Relaxed structures: Fm-3m NbC(100) on I41md NbP(001)

9 cells of NbC(100) on 8 of NbP(001), with [01-1] along [1-10]; the film is strained by −0.7% and −0.7% in the plane and +0.4% along its normal. The learned potential PET-MAD placed the film on the substrate, for up to three pairs of terminations. DFT then relaxed up to 6 Å on each side of the interface, with the rest of the substrate held and the rest of the film rigid, and the same atoms of each slab alone.

The interface (54 C, 94 Nb and 40 P atoms), relaxed in r2SCAN+rVV10:
188
Lattice="6.6686 6.6686 0 -6.6686 6.6686 0 0 0 40.32" pbc="T T F"
P -1.666 4.993 7.236
P 1.668 4.993 7.236
P -5.001 8.327 7.236
P -1.667 8.327 7.236
P 1.668 8.327 7.236
P 5.002 8.327 7.236
P -1.667 11.662 7.236
P 1.668 11.662 7.236
Nb 0.003 3.326 8.119
Nb -3.331 6.66 8.119
Nb 0.003 6.66 8.119
Nb 3.338 6.66 8.119
Nb -3.331 9.994 8.119
Nb 0.003 9.994 8.119
Nb 3.338 9.994 8.119
Nb 0.003 13.329 8.119
P 0.002 1.66 10.055
P -3.333 4.994 10.055
P 0.002 4.994 10.055
P 3.336 4.994 10.055
P -3.333 8.328 10.055
P 0.002 8.328 10.055
P 3.336 8.328 10.055
P 0.002 11.663 10.055
Nb -1.666 3.328 11.021
Nb 1.668 3.328 11.021
Nb -5 6.662 11.021
Nb -1.666 6.662 11.021
Nb 1.668 6.662 11.021
Nb 5.003 6.662 11.021
Nb -1.666 9.997 11.021
Nb 1.668 9.997 11.021
P 0 0 12.911
P -3.334 3.334 12.911
P 0 3.334 12.911
P 3.334 3.334 12.911
P -3.334 6.669 12.911
P 0 6.669 12.911
P 3.334 6.669 12.911
P 0 10.003 12.911
Nb -1.667 1.667 13.854
Nb 1.667 1.667 13.854
Nb -5.001 5.001 13.854
Nb -1.667 5.002 13.854
Nb 1.667 5.002 13.854
Nb 5.002 5.002 13.854
Nb -1.667 8.336 13.854
Nb 1.667 8.336 13.854
P 1.668 6.666 15.744
P 1.668 10.007 15.744
P -1.641 3.337 15.761
P 1.667 3.338 15.77
P -5.001 6.666 15.77
P -1.692 6.666 15.761
P 5.028 6.666 15.761
P -1.693 10.006 15.761
Nb 0.021 1.667 16.731
Nb -3.327 4.99 16.716
Nb -0.006 5.013 16.716
Nb 3.341 5.013 16.715
Nb -3.354 8.336 16.731
Nb -0.04 8.336 16.654
Nb 3.375 8.336 16.654
Nb -0.006 11.659 16.716
P 1.667 8.338 18.424
P -1.605 1.668 18.627
P -5.001 5.021 18.61
P -1.666 5.001 18.636
P 1.668 4.984 18.61
P 5.001 5.002 18.636
P -1.728 8.337 18.627
P -5 8.335 18.723
Nb 0.132 6.813 19.52
Nb 3.203 6.813 19.52
Nb 0.131 9.861 19.52
Nb 3.204 9.861 19.52
Nb -0.041 3.408 19.592
Nb 3.377 3.409 19.592
Nb -3.288 6.595 19.593
Nb -0.044 13.264 19.593
C -0.496 8.342 21.428
C 3.826 8.342 21.429
C 1.665 6.162 21.502
C 1.665 10.523 21.506
C -0.538 3.879 21.773
C 3.868 3.879 21.773
C -2.802 6.139 21.774
C 6.132 6.139 21.774
C 1.665 1.675 21.934
Nb 1.665 8.342 21.911
Nb -0.561 1.674 22.031
Nb -2.745 3.949 22.003
Nb -0.596 6.069 22.004
Nb 3.926 6.069 22.005
Nb -2.779 8.343 22.033
Nb -0.594 10.618 22.002
Nb 1.665 3.894 22.069
Nb -5.004 6.128 22.07
C 1.664 8.343 24.049
C -0.559 1.674 24.141
C -2.782 3.899 24.119
C -0.556 6.12 24.12
C 3.887 6.12 24.12
C -2.779 8.343 24.141
Nb -0.528 8.344 24.147
Nb 3.857 8.344 24.147
C -0.556 10.567 24.119
Nb 1.667 1.676 24.193
Nb -0.549 3.875 24.165
C 1.664 3.896 24.153
C -5.004 6.123 24.154
Nb -2.79 6.143 24.165
Nb 6.12 6.142 24.165
Nb 1.666 6.16 24.151
Nb -2.79 10.543 24.165
Nb 1.666 10.527 24.15
Nb -2.797 3.898 26.337
Nb 1.666 3.902 26.346
Nb -5.002 6.114 26.347
Nb -0.545 6.117 26.337
Nb 3.872 6.116 26.337
Nb 1.668 8.346 26.31
Nb -0.546 10.569 26.337
Nb -0.558 1.677 26.353
C 1.663 1.674 26.402
C -0.566 3.898 26.378
C 3.897 3.898 26.378
C -2.772 6.12 26.378
C 1.663 6.127 26.36
C 6.103 6.121 26.378
Nb -2.784 8.344 26.353
C -0.555 8.342 26.357
C 3.887 8.342 26.358
C 1.663 10.561 26.36
C -0.557 1.675 28.599
Nb 1.666 1.675 28.599
C -2.78 3.898 28.599
Nb -0.557 3.898 28.599
C 1.666 3.898 28.599
Nb 3.889 3.898 28.599
C -5.003 6.121 28.599
Nb -2.78 6.121 28.599
C -0.557 6.121 28.599
Nb 1.666 6.121 28.599
C 3.889 6.121 28.599
Nb 6.112 6.121 28.599
C -2.78 8.344 28.599
Nb -0.557 8.344 28.599
C 1.666 8.344 28.599
Nb 3.889 8.344 28.599
C -0.557 10.566 28.599
Nb 1.666 10.566 28.599
Nb -0.558 1.676 30.799
Nb -2.781 3.899 30.799
Nb 1.665 3.898 30.799
Nb -5.004 6.121 30.799
Nb -0.558 6.121 30.799
Nb 3.887 6.121 30.799
Nb -2.781 8.344 30.799
Nb 1.665 8.344 30.799
Nb -0.558 10.567 30.799
C 1.664 1.675 30.851
C -0.558 3.898 30.851
C 3.887 3.898 30.851
C -2.781 6.121 30.851
C 1.664 6.121 30.851
C 6.11 6.121 30.851
C -0.558 8.344 30.851
C 3.887 8.344 30.851
C 1.664 10.567 30.851
Nb 1.665 1.678 32.922
Nb -0.558 3.901 32.922
Nb 3.888 3.9 32.922
Nb -2.78 6.123 32.922
Nb 1.665 6.123 32.922
Nb 6.111 6.123 32.922
Nb -0.557 8.346 32.922
Nb 3.888 8.346 32.922
Nb 1.665 10.569 32.922
C -0.556 1.676 33.145
C -2.779 3.899 33.145
C 1.666 3.899 33.145
C -5.002 6.121 33.145
C -0.556 6.121 33.145
C 3.889 6.121 33.145
C -2.779 8.344 33.145
C 1.666 8.344 33.145
C -0.556 10.567 33.145

The strained slab of Fm-3m NbC(100) alone (54 C and 54 Nb atoms), relaxed in r2SCAN+rVV10:
108
Lattice="6.6686 6.6686 0 -6.6686 6.6686 0 0 0 25.6" pbc="T T F"
C -2.775 6.133 7.141
C 1.667 6.133 7.107
C 6.102 6.133 7.134
C 1.666 1.693 7.161
C -0.564 3.899 7.179
C 3.892 3.899 7.184
C -0.564 8.361 7.183
C 3.892 8.362 7.188
C 1.666 10.568 7.156
Nb -5.004 6.133 7.342
Nb -0.562 1.688 7.361
Nb -2.779 3.905 7.36
Nb 1.666 3.906 7.355
Nb -0.559 6.132 7.35
Nb 3.888 6.132 7.352
Nb -2.779 8.357 7.36
Nb 1.666 8.355 7.355
Nb -0.562 10.574 7.36
C -0.58 1.704 9.423
C -2.764 3.888 9.422
C 1.671 3.879 9.424
C -4.996 6.135 9.419
C -0.592 6.134 9.423
C 3.912 6.133 9.423
C -2.764 8.371 9.422
C 1.67 8.379 9.424
C -0.581 10.554 9.423
Nb -0.51 3.969 9.506
Nb 3.85 3.966 9.505
Nb -2.827 6.127 9.516
Nb 1.651 6.125 9.52
Nb -5.013 8.294 9.51
Nb -0.511 8.299 9.504
Nb 3.85 8.3 9.504
Nb 1.654 10.642 9.51
Nb -0.499 12.794 9.517
Nb -0.559 1.658 11.663
C 1.667 1.7 11.721
Nb -2.781 3.939 11.66
C -0.561 3.887 11.719
Nb 1.667 3.94 11.659
Nb -5.002 6.124 11.651
C -2.777 6.134 11.719
Nb -0.554 6.127 11.656
C 1.667 6.133 11.726
Nb 3.886 6.126 11.66
C 6.105 6.134 11.721
Nb -2.778 8.326 11.663
Nb 1.666 8.327 11.664
C -0.561 8.37 11.719
C 3.892 8.37 11.719
C -2.777 10.556 11.718
Nb -0.556 10.606 11.658
C 1.667 10.557 11.721
C -0.557 1.685 13.934
Nb 1.665 1.685 13.934
C -2.78 3.908 13.934
Nb -0.557 3.908 13.934
C 1.665 3.908 13.934
Nb 3.888 3.908 13.934
C -5.003 6.131 13.934
Nb -2.78 6.131 13.934
C -0.557 6.131 13.934
Nb 1.665 6.131 13.934
C 3.888 6.131 13.934
Nb 6.111 6.131 13.934
C -2.78 8.354 13.934
Nb -0.557 8.354 13.934
C 1.665 8.354 13.934
Nb 3.888 8.354 13.934
C -0.557 10.576 13.934
Nb 1.665 10.576 13.934
Nb -0.559 1.685 16.133
Nb -2.782 3.908 16.133
Nb 1.664 3.908 16.133
Nb -5.005 6.131 16.133
Nb -0.559 6.131 16.133
Nb 3.887 6.131 16.133
Nb -2.782 8.354 16.133
Nb 1.664 8.354 16.133
Nb -0.559 10.577 16.133
C 1.664 1.685 16.185
C -0.559 3.908 16.185
C 3.887 3.908 16.185
C -2.782 6.131 16.185
C 1.664 6.131 16.185
C 6.11 6.131 16.185
C -0.559 8.354 16.185
C 3.887 8.354 16.185
C 1.664 10.577 16.185
Nb 1.665 1.687 18.256
Nb -0.558 3.91 18.256
Nb 3.888 3.91 18.256
Nb -2.781 6.133 18.256
Nb 1.665 6.133 18.256
Nb 6.111 6.133 18.256
Nb -0.558 8.356 18.256
Nb 3.888 8.356 18.256
Nb 1.665 10.579 18.256
C -0.557 1.685 18.479
C -2.78 3.908 18.479
C 1.666 3.908 18.479
C -5.003 6.131 18.479
C -0.557 6.131 18.479
C 3.889 6.131 18.479
C -2.78 8.354 18.479
C 1.666 8.354 18.479
C -0.557 10.577 18.479
